Relaxed surfaces of Sc2NiAs (Pmmn)

Miller indices refer to the conventional cell with roughly a = 3.7 Å, b = 3.9 Å, c = 20.9 Å. A slab's termination, or an adsorbate's site, needn't be the most stable one. Unless it was free, the lattice is the bulk crystal's, which may come from another functional.

A (001) slab (4 As, 4 Ni and 8 Sc atoms), relaxed in r2SCAN with the first 9 atoms held:
16
Lattice="3.7491 0 0 0 3.8565 0 0 0 33.0185" pbc="T T F"
Ni 0.937 2.892 10.793
Ni 0.937 0.964 12.135
Sc 2.812 2.892 12.749
Sc 0.937 0.964 14.766
Ni 2.812 2.892 15.38
Ni 2.812 0.964 16.722
Sc 0.937 2.892 17.436
Sc 2.812 0.964 20.063
As 0.937 2.892 20.065
As 2.812 0.964 7.446
Sc 0.937 2.892 7.874
Sc 2.812 0.964 10.12
As 2.812 0.964 22.766
Sc 0.937 2.892 22.848
Sc 2.812 0.964 25.432
As 0.937 2.892 25.655

A (001) slab (4 As, 4 Ni and 8 Sc atoms), relaxed in r2SCAN with the first 12 atoms held:
16
Lattice="3.7491 0 0 0 3.8565 0 0 0 33.0185" pbc="T T F"
As 0.937 2.892 6.114
Sc 2.812 0.964 6.337
Sc 0.937 2.892 8.921
As 2.812 0.964 9.002
Sc 2.812 0.964 11.705
As 0.937 2.892 11.704
Sc 0.937 2.892 14.333
Ni 2.812 0.964 15.047
Ni 2.812 2.892 16.389
Sc 0.937 0.964 17.003
Sc 2.812 2.892 19.02
Ni 0.937 0.964 19.634
Ni 0.937 2.892 21.031
Sc 2.812 0.964 21.668
Sc 0.937 2.892 23.918
As 2.812 0.964 24.344

A (001) slab with O added as an adsorbate (8 As, 8 Ni, 1 O and 16 Sc atoms), relaxed in r2SCAN with the first 24 atoms held:
33
Lattice="3.7491 3.8565 0 -3.7491 3.8565 0 0 0 33.0185" pbc="T T F"
As -2.812 2.892 6.114
As 0.937 2.892 6.114
Sc -0.937 0.964 6.337
Sc -0.937 4.821 6.337
Sc -2.812 2.892 8.921
Sc 0.937 2.892 8.921
As -0.937 0.964 9.002
As -0.937 4.821 9.002
Sc -0.937 0.964 11.705
As -2.812 2.892 11.704
As 0.937 2.892 11.704
Sc -0.937 4.821 11.705
Sc -2.812 2.892 14.333
Sc 0.937 2.892 14.333
Ni -0.937 0.964 15.047
Ni -0.937 4.821 15.047
Ni -0.937 2.892 16.389
Ni 2.812 2.892 16.389
Sc 0.937 0.964 17.003
Sc 0.937 4.821 17.003
Sc -0.937 2.892 19.02
Sc 2.812 2.892 19.02
Ni 0.937 0.964 19.634
Ni 0.937 4.821 19.634
Ni -2.626 2.896 21.046
Ni 0.749 2.894 21.045
Sc 2.81 4.665 21.621
Sc -0.937 4.981 21.67
Sc -2.527 2.801 23.923
Sc 0.653 2.797 23.923
As 2.81 4.397 24.234
As -0.937 5.256 24.517
O -0.936 3.408 24.971

A (001) slab with O added as an adsorbate (8 As, 8 Ni, 1 O and 16 Sc atoms), relaxed in r2SCAN with the first 24 atoms held:
33
Lattice="3.7491 3.8565 0 -3.7491 3.8565 0 0 0 33.0185" pbc="T T F"
As -0.937 0.964 6.196
As -0.937 4.821 6.196
Sc -2.812 2.892 6.624
Sc 0.937 2.892 6.624
Sc -0.937 0.964 8.87
Sc -0.937 4.821 8.87
Ni -2.812 2.892 9.543
Ni 0.937 2.892 9.543
Ni 0.937 0.964 10.885
Ni 0.937 4.821 10.885
Sc -0.937 2.892 11.499
Sc 2.812 2.892 11.499
Sc 0.937 0.964 13.516
Sc 0.937 4.821 13.516
Ni -0.937 2.892 14.13
Ni 2.812 2.892 14.13
Ni -0.937 0.964 15.472
Ni -0.937 4.821 15.472
Sc -2.812 2.892 16.186
Sc 0.937 2.892 16.186
Sc -0.937 0.964 18.813
As -2.812 2.892 18.815
As 0.937 2.892 18.815
Sc -0.937 4.821 18.813
Sc 0.938 2.885 21.546
As -0.909 4.829 21.537
As 2.784 4.829 21.537
Sc -2.811 2.932 21.606
As -2.81 3.1 24.323
Sc -0.684 4.764 24.258
Sc 2.561 4.762 24.257
As 0.937 2.477 24.412
O 0.939 4.133 25.305

A (001) slab (8 As, 8 Ni and 16 Sc atoms), relaxed in r2SCAN with the first 24 atoms held:
32
Lattice="3.7491 3.8565 0 -3.7491 3.8565 0 0 0 33.0185" pbc="T T F"
As -2.812 2.892 6.114
As 0.937 2.892 6.114
Sc -0.937 0.964 6.337
Sc -0.937 4.821 6.337
Sc -2.812 2.892 8.921
Sc 0.937 2.892 8.921
As -0.937 0.964 9.002
As -0.937 4.821 9.002
Sc -0.937 0.964 11.705
As -2.812 2.892 11.704
As 0.937 2.892 11.704
Sc -0.937 4.821 11.705
Sc -2.812 2.892 14.333
Sc 0.937 2.892 14.333
Ni -0.937 0.964 15.047
Ni -0.937 4.821 15.047
Ni -0.937 2.892 16.389
Ni 2.812 2.892 16.389
Sc 0.937 0.964 17.003
Sc 0.937 4.821 17.003
Sc -0.937 2.892 19.02
Sc 2.812 2.892 19.02
Ni 0.937 0.964 19.634
Ni 0.937 4.821 19.634
Ni -2.803 2.893 21.034
Ni 0.93 2.893 21.034
Sc -0.937 0.965 21.662
Sc -0.937 4.827 21.669
Sc 0.938 2.893 23.913
Sc 0.935 6.75 23.913
As -0.938 0.965 24.335
As -0.938 4.821 24.345
